Relaxed structures from a DFT study of the reaction MoO2Cl2 → MoO2Cl* + Cl* (dissociative adsorption) on bare β-Ga2O3(010)

They can include metastable forms and reference structures, such as a clean host or a free molecule. Learned potentials proposed many of the starting structures, and made any amorphous part.

A slab (48 Ga and 72 O atoms), relaxed in r2SCAN+rVV10 with the first 40 atoms held:
120
Lattice="11.595 0 0 -2.9132 11.8541 0 0 0 27.5" pbc="T T F"
O 1.456 0.069 6.014
O 7.253 0.069 6.014
O 1.499 3.641 6.036
O 7.296 3.641 6.036
O 4.134 3.983 6
O 9.931 3.983 6
O -1.263 7.878 6
O 4.535 7.878 6
O 1.372 8.219 6.035
O 7.17 8.219 6.035
O 1.416 11.791 6.014
O 7.213 11.791 6.014
Ga 1.415 1.8 6.404
Ga 7.213 1.8 6.404
Ga -0.049 4.481 6.366
Ga 5.748 4.481 6.366
Ga 2.92 7.38 6.366
Ga 8.718 7.38 6.366
Ga 1.456 10.06 6.404
Ga 7.253 10.06 6.404
Ga 4.34 0.983 7.488
Ga 10.137 0.983 7.488
Ga 3.006 4.064 7.471
Ga 8.803 4.064 7.471
Ga -0.135 7.796 7.471
Ga 5.663 7.796 7.471
Ga -1.469 10.877 7.488
Ga 4.329 10.877 7.488
O 0.099 5.854 7.574
O 5.896 5.854 7.574
O 2.772 6.006 7.574
O 8.57 6.006 7.574
O 0.068 2.008 7.723
O 5.866 2.008 7.723
O 2.818 2.07 7.684
O 8.616 2.07 7.684
O 0.053 9.79 7.684
O 5.85 9.79 7.684
O 2.803 9.852 7.722
O 8.6 9.852 7.722
O 1.494 0.001 9.09
O 4.291 0.006 9.09
O 7.291 0.001 9.09
O 10.089 0.006 9.09
O 1.56 3.879 9.128
O 7.357 3.879 9.128
O 4.184 4.072 9.06
O 9.982 4.072 9.06
O -1.313 7.789 9.06
O 4.484 7.789 9.06
O 1.311 7.981 9.128
O 7.109 7.982 9.128
Ga 1.327 1.908 9.245
Ga 7.124 1.908 9.245
Ga 0.006 4.921 9.195
Ga 5.804 4.921 9.195
Ga 2.865 6.94 9.195
Ga 8.662 6.939 9.195
Ga 1.544 9.953 9.245
Ga 7.342 9.953 9.245
Ga 4.322 1.013 10.604
Ga 10.119 1.013 10.603
Ga 3.002 4.025 10.553
Ga 8.8 4.025 10.553
Ga -0.131 7.835 10.553
Ga 5.667 7.835 10.554
Ga -1.451 10.847 10.603
Ga 4.346 10.848 10.604
O 0.144 1.861 10.738
O 5.942 1.861 10.739
O 2.768 2.055 10.67
O 8.566 2.055 10.669
O 0.037 5.928 10.708
O 2.834 5.932 10.708
O 5.835 5.928 10.708
O 8.631 5.932 10.708
O 0.102 9.805 10.67
O 5.9 9.806 10.67
O 2.727 9.999 10.738
O 8.524 9.999 10.738
O 1.508 3.862 12.115
O 4.261 3.925 12.075
O 7.305 3.861 12.116
O 10.058 3.925 12.075
O -1.39 7.935 12.075
O 4.408 7.935 12.075
O 1.363 7.999 12.116
O 7.16 7.998 12.115
O 4.227 0.079 12.224
O 10.025 0.079 12.223
O -1.356 11.781 12.223
O 4.441 11.781 12.224
Ga 1.321 1.868 12.328
Ga 7.118 1.869 12.33
Ga -0.012 4.951 12.31
Ga 5.785 4.951 12.31
Ga 2.883 6.909 12.31
Ga 8.68 6.91 12.31
Ga 1.55 9.992 12.329
Ga 7.346 9.992 12.328
Ga 4.376 1.451 13.432
Ga 10.174 1.452 13.431
Ga 2.913 4.134 13.393
Ga 8.711 4.134 13.393
Ga -0.043 7.726 13.393
Ga 5.755 7.726 13.393
Ga -1.507 10.409 13.431
Ga 4.292 10.409 13.432
O 0.195 1.944 13.799
O 5.991 1.943 13.8
O 2.831 2.295 13.763
O 8.629 2.295 13.763
O 2.872 5.863 13.783
O 8.67 5.864 13.783
O -0.001 5.997 13.783
O 5.796 5.997 13.783
O 0.039 9.566 13.763
O 5.837 9.565 13.763
O 2.676 9.917 13.8
O 8.473 9.916 13.799

A slab (2 Cl, 48 Ga, 1 Mo and 74 O atoms), relaxed in r2SCAN+rVV10 with the first 40 atoms held:
125
Lattice="11.595 0 0 -2.9132 11.8541 0 0 0 27.5" pbc="T T F"
O 1.456 0.069 6.014
O 7.253 0.069 6.014
O 1.499 3.641 6.036
O 7.296 3.641 6.036
O 4.134 3.983 6
O 9.931 3.983 6
O -1.263 7.878 6
O 4.535 7.878 6
O 1.372 8.219 6.035
O 7.17 8.219 6.035
O 1.416 11.791 6.014
O 7.213 11.791 6.014
Ga 1.415 1.8 6.404
Ga 7.213 1.8 6.404
Ga -0.049 4.481 6.366
Ga 5.748 4.481 6.366
Ga 2.92 7.38 6.366
Ga 8.718 7.38 6.366
Ga 1.456 10.06 6.404
Ga 7.253 10.06 6.404
Ga 4.34 0.983 7.488
Ga 10.137 0.983 7.488
Ga 3.006 4.064 7.471
Ga 8.803 4.064 7.471
Ga -0.135 7.796 7.471
Ga 5.663 7.796 7.471
Ga -1.469 10.877 7.488
Ga 4.329 10.877 7.488
O 0.099 5.854 7.574
O 5.896 5.854 7.574
O 2.772 6.006 7.574
O 8.57 6.006 7.574
O 0.068 2.008 7.723
O 5.866 2.008 7.723
O 2.818 2.07 7.684
O 8.616 2.07 7.684
O 0.053 9.79 7.684
O 5.85 9.79 7.684
O 2.803 9.852 7.722
O 8.6 9.852 7.722
O 9.984 4.091 9.041
O 10.103 0.012 9.1
O 1.557 3.89 9.099
O 7.368 3.885 9.095
O 4.172 4.069 9.076
O -1.307 7.797 9.058
O 4.496 7.781 9.098
O 1.325 7.981 9.146
O -1.419 11.845 9.1
O 1.376 11.84 9.058
O 4.377 11.811 9.142
Ga 1.338 1.901 9.227
Ga 7.154 1.878 9.219
Ga 0.006 4.928 9.187
Ga 5.804 4.903 9.178
Ga 2.878 6.924 9.209
Ga 8.66 6.964 9.189
O 7.095 7.984 9.158
Ga 1.573 9.942 9.243
Ga 7.329 9.956 9.24
Ga 4.35 1.035 10.522
Ga 2.942 4.006 10.542
Ga 8.797 4.071 10.518
Ga 10.146 1.039 10.618
O 2.777 2.061 10.623
O 8.592 2.075 10.616
Ga -0.139 7.842 10.56
Ga 5.659 7.812 10.629
Ga -1.454 10.865 10.632
O 0.162 1.901 10.704
O 5.945 1.937 10.692
O 0.063 5.945 10.688
O 2.881 5.914 10.739
O 5.787 5.877 10.71
O 8.576 5.973 10.706
O 0.107 9.825 10.7
O 5.923 9.792 10.714
O 8.548 9.946 10.722
O 2.724 10.004 10.744
Ga 4.359 10.828 10.73
O 10.038 4.001 11.998
O 7.336 3.843 12.063
O 1.53 3.904 12.057
O -1.409 7.906 12.071
O 1.346 8.011 12.124
O 7.384 0.035 12.239
O 10.106 0.09 12.193
O 4.221 0.212 12.171
Ga 7.271 1.918 12.2
O 4.28 3.678 12.201
Ga 5.772 4.825 12.24
O 4.45 7.871 12.169
Ga 1.227 1.9 12.336
Ga -0.026 4.96 12.284
Ga 2.863 6.946 12.319
Ga 8.634 6.917 12.338
O 7.067 7.972 12.28
Ga 1.506 10.018 12.283
Ga 7.342 9.999 12.25
O -1.401 11.798 12.265
Ga 4.303 1.82 13.135
Ga 8.755 4.129 13.375
Ga -0.071 7.722 13.4
Ga 2.805 4.173 13.453
Ga 5.655 7.47 13.548
Ga -1.541 10.415 13.475
Ga 10.149 1.29 13.625
O 0.066 2.181 13.695
O 8.613 2.305 13.678
O 5.9 9.968 13.681
O 2.619 10.084 13.715
O 5.982 1.616 13.762
O 2.737 2.356 13.842
O 5.842 5.708 13.761
O 2.936 5.892 13.786
O 8.716 5.852 13.794
O 0.065 5.988 13.766
O -0.013 9.55 13.782
O 8.437 9.86 13.786
Ga 3.456 11.617 13.794
O 9.962 0.146 15.115
Mo 6.008 10.604 15.321
O 4.441 11.373 15.462
Cl 5.185 8.093 15.625
Cl 6.875 10.061 17.367

A slab (2 Cl, 48 Ga, 1 Mo and 74 O atoms), relaxed in r2SCAN+rVV10 with the first 40 atoms held:
125
Lattice="11.595 0 0 -2.9132 11.8541 0 0 0 27.5" pbc="T T F"
O 1.456 0.069 6.014
O 7.253 0.069 6.014
O 1.499 3.641 6.036
O 7.296 3.641 6.036
O 4.134 3.983 6
O 9.931 3.983 6
O -1.263 7.878 6
O 4.535 7.878 6
O 1.372 8.219 6.035
O 7.17 8.219 6.035
O 1.416 11.791 6.014
O 7.213 11.791 6.014
Ga 1.415 1.8 6.404
Ga 7.213 1.8 6.404
Ga -0.049 4.481 6.366
Ga 5.748 4.481 6.366
Ga 2.92 7.38 6.366
Ga 8.718 7.38 6.366
Ga 1.456 10.06 6.404
Ga 7.253 10.06 6.404
Ga 4.34 0.983 7.488
Ga 10.137 0.983 7.488
Ga 3.006 4.064 7.471
Ga 8.803 4.064 7.471
Ga -0.135 7.796 7.471
Ga 5.663 7.796 7.471
Ga -1.469 10.877 7.488
Ga 4.329 10.877 7.488
O 0.099 5.854 7.574
O 5.896 5.854 7.574
O 2.772 6.006 7.574
O 8.57 6.006 7.574
O 0.068 2.008 7.723
O 5.866 2.008 7.723
O 2.818 2.07 7.684
O 8.616 2.07 7.684
O 0.053 9.79 7.684
O 5.85 9.79 7.684
O 2.803 9.852 7.722
O 8.6 9.852 7.722
O 4.287 0.001 9.088
O 10.098 0.008 9.102
O 1.548 3.888 9.127
O 7.358 3.88 9.114
O 4.17 4.058 9.057
O 9.976 4.1 9.057
O -1.303 7.795 9.082
O 4.489 7.794 9.072
O 1.321 7.984 9.119
O 7.095 7.983 9.135
O -1.422 11.844 9.083
O 4.374 11.83 9.114
Ga 1.336 1.905 9.232
Ga -0.002 4.947 9.21
Ga 5.795 4.899 9.174
Ga 2.874 6.941 9.192
Ga 8.661 6.957 9.196
Ga 1.544 9.958 9.238
Ga 7.315 9.954 9.2
Ga 7.137 1.89 9.253
Ga 8.783 4.047 10.546
Ga 4.328 0.997 10.612
Ga 10.127 1.042 10.625
O 8.576 2.056 10.633
Ga 2.977 4.018 10.552
Ga 5.647 7.795 10.586
Ga -0.078 7.854 10.552
O 5.866 9.798 10.646
Ga -1.482 10.844 10.586
O 0.177 1.827 10.716
O 5.946 1.842 10.742
O 2.755 2.003 10.672
O 2.862 5.945 10.706
O 5.853 5.905 10.679
O 0.018 5.965 10.734
O 8.654 5.991 10.732
O 0.077 9.789 10.665
O 8.502 9.937 10.72
O 2.722 9.981 10.73
Ga 4.315 10.872 10.677
O 1.55 3.875 12.041
O 4.248 3.868 12.036
O 10.041 3.975 12.009
O 7.331 3.847 12.061
O 1.376 7.974 12.1
Ga 7.158 10.016 12.116
O 4.191 0.035 12.225
O 10.093 0.071 12.212
Ga 5.784 4.875 12.244
O 4.486 7.889 12.154
O 7.153 8.016 12.206
Ga 1.31 1.838 12.31
Ga 7.15 1.884 12.348
Ga 0.005 4.887 12.303
Ga 2.936 6.902 12.319
O -1.444 8.127 12.275
O -1.474 11.591 12.293
O 4.443 11.82 12.273
Ga 8.675 6.924 12.351
Ga 1.644 9.967 12.351
Ga -1.464 9.992 13.214
Ga 4.357 1.42 13.428
Ga 2.919 4.11 13.369
Ga 8.74 4.119 13.371
Ga 5.779 7.63 13.532
Ga 0.081 7.66 13.468
Ga 10.179 1.33 13.618
O 0.116 2.186 13.628
O 5.942 9.809 13.619
O 2.805 2.263 13.726
O 8.632 2.298 13.703
O 5.775 5.844 13.719
O 2.797 9.816 13.738
O 5.976 1.896 13.799
O 2.834 5.838 13.775
O 8.676 5.847 13.79
O -0.027 5.935 13.774
Ga 4.295 10.72 13.768
O 0.115 9.47 13.898
O 8.472 9.799 13.999
O 10.277 0.191 15.123
Mo 7.22 10.303 15.307
Cl 6.207 7.995 15.749
Cl 4.811 11.104 15.954
O 7.915 10.042 16.804

A slab (2 Cl, 48 Ga, 1 Mo and 74 O atoms), relaxed in r2SCAN+rVV10 with the first 40 atoms held:
125
Lattice="11.595 0 0 -2.9132 11.8541 0 0 0 27.5" pbc="T T F"
O 1.456 0.069 6.014
O 7.253 0.069 6.014
O 1.499 3.641 6.036
O 7.296 3.641 6.036
O 4.134 3.983 6
O 9.931 3.983 6
O -1.263 7.878 6
O 4.535 7.878 6
O 1.372 8.219 6.035
O 7.17 8.219 6.035
O 1.416 11.791 6.014
O 7.213 11.791 6.014
Ga 1.415 1.8 6.404
Ga 7.213 1.8 6.404
Ga -0.049 4.481 6.366
Ga 5.748 4.481 6.366
Ga 2.92 7.38 6.366
Ga 8.718 7.38 6.366
Ga 1.456 10.06 6.404
Ga 7.253 10.06 6.404
Ga 4.34 0.983 7.488
Ga 10.137 0.983 7.488
Ga 3.006 4.064 7.471
Ga 8.803 4.064 7.471
Ga -0.135 7.796 7.471
Ga 5.663 7.796 7.471
Ga -1.469 10.877 7.488
Ga 4.329 10.877 7.488
O 0.099 5.854 7.574
O 5.896 5.854 7.574
O 2.772 6.006 7.574
O 8.57 6.006 7.574
O 0.068 2.008 7.723
O 5.866 2.008 7.723
O 2.818 2.07 7.684
O 8.616 2.07 7.684
O 0.053 9.79 7.684
O 5.85 9.79 7.684
O 2.803 9.852 7.722
O 8.6 9.852 7.722
O 4.477 7.792 9.041
O 4.295 0.011 9.095
O 10.096 0.001 9.086
O 1.546 3.872 9.107
O 7.341 3.882 9.139
O 4.177 4.088 9.051
O 9.973 4.079 9.06
O -1.332 7.79 9.065
O 1.286 7.986 9.128
O 7.112 7.989 9.137
O -1.409 11.818 9.127
O 4.373 11.845 9.116
Ga 1.331 1.881 9.246
Ga 0.003 4.917 9.188
Ga 5.794 4.936 9.202
Ga 8.646 6.925 9.204
Ga 2.855 6.96 9.177
Ga 1.532 9.962 9.175
Ga 7.126 1.896 9.26
Ga 7.354 9.955 9.265
Ga 2.973 4.037 10.525
Ga 8.779 4.003 10.544
Ga 5.638 7.876 10.543
Ga 4.307 1.047 10.606
Ga 10.104 1.004 10.601
O 2.76 2.06 10.635
O 8.566 2.053 10.638
Ga -0.166 7.812 10.557
O 2.797 9.936 10.62
O 0.152 1.808 10.748
O -0.005 5.913 10.713
O 8.62 5.923 10.729
O 2.778 5.955 10.68
O 5.848 5.976 10.696
O 0.114 9.795 10.686
O 5.904 9.811 10.656
Ga -1.457 10.861 10.697
Ga 4.39 10.872 10.669
O 5.933 1.859 10.752
O 8.524 10.015 10.777
O 1.483 3.862 12.037
O 4.245 4.003 12.004
Ga 1.603 9.973 12.028
O 9.998 3.86 12.081
O -1.384 7.92 12.105
O 4.365 7.941 12.051
O 4.212 0.01 12.156
O 9.977 0.082 12.235
O 7.219 3.846 12.162
O 1.311 8.017 12.175
O 7.167 8.058 12.17
Ga 1.303 1.875 12.344
Ga -0.057 4.868 12.278
Ga 5.75 5.016 12.304
Ga 2.857 6.9 12.287
Ga 8.646 6.925 12.323
O -1.318 11.755 12.325
O 4.342 11.785 12.315
Ga 6.942 1.88 12.423
Ga 7.426 10.023 12.415
Ga 2.908 4.138 13.321
Ga 10.094 1.502 13.402
Ga 8.644 4.13 13.396
Ga -0.108 7.566 13.419
Ga 5.701 7.799 13.385
Ga 4.186 1.186 13.606
O 2.78 2.333 13.613
O 2.848 5.853 13.749
O 5.77 9.625 13.744
O 2.508 9.988 13.671
O 0.125 1.958 13.78
O 8.526 2.29 13.788
O -0.019 5.848 13.785
O 8.669 5.86 13.781
O 5.782 6.065 13.773
Ga -1.401 10.645 13.816
Ga 4.252 10.636 13.753
O 5.803 1.809 13.863
O 8.586 9.956 13.864
O -0.074 9.219 14.324
Cl 2.907 0.022 15.263
Mo 1.573 9.467 15.446
O 2.085 7.877 15.529
Cl 3.698 10.853 15.984
O 1.131 9.834 17.029

A slab (2 Cl, 48 Ga, 1 Mo and 74 O atoms), relaxed in r2SCAN+rVV10 with the first 40 atoms held:
125
Lattice="11.595 0 0 -2.9132 11.8541 0 0 0 27.5" pbc="T T F"
O 1.456 0.069 6.014
O 7.253 0.069 6.014
O 1.499 3.641 6.036
O 7.296 3.641 6.036
O 4.134 3.983 6
O 9.931 3.983 6
O -1.263 7.878 6.001
O 4.535 7.878 6.001
O 1.372 8.219 6.035
O 7.17 8.219 6.035
O 1.416 11.791 6.014
O 7.213 11.791 6.014
Ga 1.415 1.8 6.404
Ga 7.212 1.8 6.404
Ga -0.049 4.481 6.366
Ga 5.748 4.481 6.366
Ga 2.92 7.38 6.366
Ga 8.718 7.38 6.366
Ga 1.456 10.06 6.404
Ga 7.253 10.06 6.404
Ga 4.34 0.983 7.488
Ga 10.137 0.983 7.488
Ga 3.006 4.064 7.47
Ga 8.803 4.064 7.47
Ga -0.135 7.796 7.471
Ga 5.663 7.796 7.471
Ga -1.469 10.877 7.488
Ga 4.329 10.877 7.488
O 0.099 5.854 7.574
O 5.896 5.854 7.574
O 2.772 6.006 7.574
O 8.57 6.006 7.574
O 0.068 2.008 7.723
O 5.866 2.008 7.723
O 2.818 2.07 7.684
O 8.616 2.07 7.684
O 0.053 9.79 7.684
O 5.85 9.79 7.684
O 2.803 9.852 7.722
O 8.6 9.852 7.722
O 4.287 0.001 9.088
O 10.098 0.008 9.102
O 1.548 3.888 9.127
O 7.359 3.88 9.114
O 4.17 4.058 9.057
O 9.976 4.099 9.057
O -1.302 7.795 9.082
O 4.49 7.793 9.073
O 1.321 7.984 9.119
O 7.096 7.983 9.135
O -1.423 11.844 9.082
O 4.374 11.829 9.114
Ga 1.336 1.906 9.232
Ga -0.003 4.947 9.209
Ga 5.795 4.899 9.174
Ga 2.875 6.941 9.192
Ga 8.661 6.957 9.195
Ga 1.545 9.958 9.239
Ga 7.315 9.954 9.201
Ga 7.137 1.89 9.253
Ga 8.783 4.047 10.545
Ga 4.329 0.998 10.611
Ga 10.127 1.041 10.626
O 8.575 2.055 10.634
Ga 2.977 4.017 10.551
Ga 5.65 7.794 10.588
Ga -0.079 7.854 10.553
O 5.868 9.798 10.647
Ga -1.482 10.845 10.585
O 0.177 1.827 10.717
O 5.946 1.843 10.74
O 2.755 2.003 10.67
O 2.862 5.944 10.706
O 5.852 5.904 10.679
O 0.019 5.965 10.734
O 8.654 5.991 10.731
O 0.078 9.79 10.665
O 8.503 9.937 10.721
O 2.722 9.98 10.731
Ga 4.316 10.871 10.677
O 1.55 3.874 12.04
O 4.248 3.866 12.036
O 10.041 3.975 12.009
O 7.333 3.847 12.06
O 1.377 7.975 12.1
Ga 7.161 10.015 12.12
O 4.191 0.037 12.225
O 10.093 0.072 12.213
Ga 5.784 4.871 12.243
O 4.486 7.888 12.156
O 7.15 8.012 12.204
Ga 1.311 1.835 12.311
Ga 7.152 1.884 12.346
Ga 0.005 4.886 12.302
Ga 2.936 6.901 12.319
Ga 8.676 6.923 12.349
O -1.443 8.126 12.272
O -1.472 11.594 12.292
O 4.443 11.82 12.271
Ga 1.642 9.969 12.352
Ga -1.464 9.993 13.211
Ga 4.359 1.423 13.426
Ga 2.919 4.11 13.369
Ga 8.74 4.12 13.371
Ga 5.778 7.622 13.531
Ga 0.082 7.658 13.468
Ga 10.179 1.332 13.617
O 0.118 2.186 13.63
O 5.941 9.81 13.617
O 2.806 2.263 13.726
O 8.633 2.299 13.704
O 5.773 5.837 13.72
O 2.794 9.822 13.741
O 5.978 1.898 13.797
O 2.833 5.838 13.775
O 8.677 5.849 13.79
O -0.027 5.934 13.774
Ga 4.295 10.72 13.766
O 0.115 9.469 13.894
O 8.465 9.799 13.981
O 10.284 0.19 15.121
Mo 7.221 10.303 15.302
Cl 6.21 7.994 15.746
Cl 4.82 11.105 15.953
O 7.93 10.036 16.792

A slab (2 Cl, 48 Ga, 1 Mo and 74 O atoms), relaxed in r2SCAN+rVV10 with the first 40 atoms held:
125
Lattice="11.595 0 0 -2.9132 11.8541 0 0 0 27.5" pbc="T T F"
O 1.456 0.069 6.014
O 7.253 0.069 6.014
O 1.499 3.641 6.036
O 7.296 3.641 6.036
O 4.134 3.983 6
O 9.931 3.983 6
O -1.263 7.878 6
O 4.535 7.878 6
O 1.372 8.219 6.035
O 7.17 8.219 6.035
O 1.416 11.791 6.014
O 7.213 11.791 6.014
Ga 1.415 1.8 6.404
Ga 7.213 1.8 6.404
Ga -0.049 4.481 6.366
Ga 5.748 4.481 6.366
Ga 2.92 7.38 6.366
Ga 8.718 7.38 6.366
Ga 1.456 10.06 6.404
Ga 7.253 10.06 6.404
Ga 4.34 0.983 7.488
Ga 10.137 0.983 7.488
Ga 3.006 4.064 7.471
Ga 8.803 4.064 7.471
Ga -0.135 7.796 7.471
Ga 5.663 7.796 7.471
Ga -1.469 10.877 7.488
Ga 4.329 10.877 7.488
O 0.099 5.854 7.574
O 5.896 5.854 7.574
O 2.772 6.006 7.574
O 8.57 6.006 7.574
O 0.068 2.008 7.723
O 5.866 2.008 7.723
O 2.818 2.07 7.684
O 8.616 2.07 7.684
O 0.053 9.79 7.684
O 5.85 9.79 7.684
O 2.803 9.852 7.722
O 8.6 9.852 7.722
O 4.193 4.091 9.044
O 9.984 4.08 9.045
O -1.358 7.799 9.029
O 4.451 7.786 9.029
O 4.291 0.007 9.101
O 10.1 0.02 9.12
O 1.552 3.874 9.126
O 7.354 3.877 9.13
O 1.284 7.988 9.129
O 7.099 7.992 9.124
O -1.411 11.844 9.107
O 4.358 11.83 9.125
Ga 0.007 4.912 9.189
Ga 5.812 4.931 9.196
Ga 2.841 6.934 9.187
Ga 8.624 6.927 9.193
Ga 1.547 9.965 9.175
Ga 1.322 1.896 9.267
Ga 7.141 1.884 9.266
Ga 7.334 9.975 9.275
Ga 3.01 4.007 10.524
Ga 8.8 3.999 10.53
Ga -0.199 7.815 10.488
Ga 5.628 7.875 10.506
Ga 4.316 1.035 10.618
O 2.793 2.078 10.612
O 8.575 2.052 10.639
O 0.071 9.795 10.649
O 5.876 9.783 10.612
Ga 10.089 0.981 10.689
O 0.049 5.947 10.69
O 2.816 5.922 10.693
O 8.642 5.928 10.708
O 5.845 5.974 10.692
O 2.745 9.958 10.683
Ga 4.367 10.84 10.677
Ga -1.471 10.914 10.67
O 0.128 1.821 10.77
O 5.941 1.849 10.762
O 8.544 10.022 10.781
O 4.225 3.978 12.049
O 10.032 3.967 12.036
Ga 1.435 9.964 12.023
O 1.43 3.865 12.116
O 7.221 3.861 12.113
O -1.308 7.913 12.077
O 4.445 7.932 12.061
O 1.625 0.041 12.249
O 1.491 8.039 12.167
O 7.3 8.043 12.178
O 1.354 11.841 12.198
Ga -0.052 4.978 12.299
Ga 5.754 4.989 12.29
Ga 2.961 6.87 12.291
Ga 8.745 6.883 12.32
O 4.341 11.771 12.311
O 7.066 11.839 12.299
Ga 1.121 1.934 12.434
Ga 6.936 1.899 12.434
Ga 7.602 9.968 12.491
Ga 8.679 4.115 13.341
Ga 5.817 7.739 13.344
Ga 2.879 4.134 13.357
Ga 0.037 7.713 13.36
Ga 4.106 1.23 13.611
Ga 9.959 1.204 13.718
O 2.682 2.331 13.717
O 8.501 2.309 13.651
O 5.971 9.527 13.744
O 0.29 9.584 13.733
Ga -1.217 10.822 13.732
O 8.701 5.834 13.785
O 2.871 5.86 13.78
O 0.028 6.003 13.79
O 5.801 6.02 13.769
Ga 4.712 10.814 13.807
O 5.754 1.795 13.859
O -0.013 1.853 13.883
O 8.829 10.01 13.893
O 2.973 10.153 14.355
O 0.254 11.726 14.844
Mo 1.524 10.461 15.387
Cl 8.725 0.062 15.451
O 1.004 9.106 16.217
Cl 2.448 11.722 16.994

A slab (2 Cl, 48 Ga, 1 Mo and 74 O atoms), relaxed in r2SCAN+rVV10 with the first 40 atoms held:
125
Lattice="11.595 0 0 -2.9132 11.8541 0 0 0 27.5" pbc="T T F"
O 1.456 0.069 6.014
O 7.253 0.069 6.014
O 1.499 3.641 6.036
O 7.296 3.641 6.036
O 4.134 3.983 6
O 9.931 3.983 6
O -1.263 7.878 6
O 4.535 7.878 6
O 1.372 8.219 6.035
O 7.17 8.219 6.035
O 1.416 11.791 6.014
O 7.213 11.791 6.014
Ga 1.415 1.8 6.404
Ga 7.213 1.8 6.404
Ga -0.049 4.481 6.366
Ga 5.748 4.481 6.366
Ga 2.92 7.38 6.366
Ga 8.718 7.38 6.366
Ga 1.456 10.06 6.404
Ga 7.253 10.06 6.404
Ga 4.34 0.983 7.488
Ga 10.137 0.983 7.488
Ga 3.006 4.064 7.471
Ga 8.803 4.064 7.471
Ga -0.135 7.796 7.471
Ga 5.663 7.796 7.471
Ga -1.469 10.877 7.488
Ga 4.329 10.877 7.488
O 0.099 5.854 7.574
O 5.896 5.854 7.574
O 2.772 6.006 7.574
O 8.57 6.006 7.574
O 0.068 2.008 7.723
O 5.866 2.008 7.723
O 2.818 2.07 7.684
O 8.616 2.07 7.684
O 0.053 9.79 7.684
O 5.85 9.79 7.684
O 2.803 9.852 7.722
O 8.6 9.852 7.722
O 4.183 4.081 9.043
O 9.986 4.082 9.047
O -1.354 7.804 9.031
O 4.459 7.795 9.041
O 4.294 0.011 9.11
O 10.098 0.02 9.116
O 1.545 3.874 9.132
O 7.358 3.876 9.117
O 1.29 7.993 9.138
O 7.092 7.991 9.111
O -1.411 11.85 9.092
O 4.364 11.821 9.13
Ga 0.005 4.923 9.197
Ga 5.807 4.912 9.187
Ga 2.85 6.938 9.191
Ga 8.625 6.936 9.187
Ga 1.553 9.968 9.189
Ga 7.325 9.973 9.249
Ga 1.322 1.902 9.267
Ga 7.142 1.882 9.262
Ga 3.001 4.002 10.529
Ga 8.795 4.012 10.532
Ga -0.202 7.826 10.497
Ga 5.649 7.845 10.522
Ga 4.319 1.035 10.638
O 2.784 2.063 10.624
O 8.574 2.059 10.636
Ga -1.487 10.897 10.628
Ga 10.092 0.996 10.677
O 2.795 5.917 10.69
O 5.838 5.943 10.681
O 8.652 5.941 10.7
O 0.048 5.96 10.701
O 0.072 9.798 10.656
O 5.894 9.79 10.656
O 2.736 9.969 10.708
O 8.534 9.989 10.743
Ga 4.361 10.841 10.688
O 0.145 1.799 10.776
O 5.945 1.854 10.754
O 4.227 3.966 12.039
O 10.042 3.978 12.028
O 4.421 7.893 12.041
O 1.438 3.849 12.123
O 7.251 3.877 12.09
O -1.326 7.946 12.093
O 7.213 7.981 12.101
Ga 1.429 9.986 12.068
O 4.264 0.004 12.227
O 1.485 8.058 12.214
Ga -0.036 4.973 12.307
Ga 5.757 4.969 12.284
Ga 2.932 6.852 12.297
Ga 8.723 6.902 12.311
O -1.321 11.813 12.254
O 4.345 11.784 12.311
O 7.057 11.849 12.269
Ga 1.157 1.896 12.442
Ga 6.976 1.915 12.411
Ga 7.421 9.937 12.362
Ga 8.698 4.13 13.339
Ga 5.768 7.703 13.343
Ga 2.892 4.1 13.359
Ga 0.03 7.725 13.384
Ga -1.405 10.505 13.513
O 8.53 2.323 13.644
Ga 4.183 1.223 13.664
Ga 9.975 1.201 13.7
O 2.715 2.287 13.702
O 5.904 9.5 13.69
O 0.212 9.627 13.734
O 5.81 1.868 13.838
O 2.86 5.83 13.779
O 8.691 5.853 13.775
O 0.018 6.009 13.792
O 5.789 5.988 13.775
O 8.617 9.855 13.81
Ga 4.685 10.817 13.81
O 0.001 1.848 13.869
O 2.991 10.099 14.318
O 0.679 11.843 15.09
Cl 8.78 0.039 15.418
Mo 1.724 10.491 15.569
O 0.911 9.184 16.24
Cl 2.939 11.312 17.253
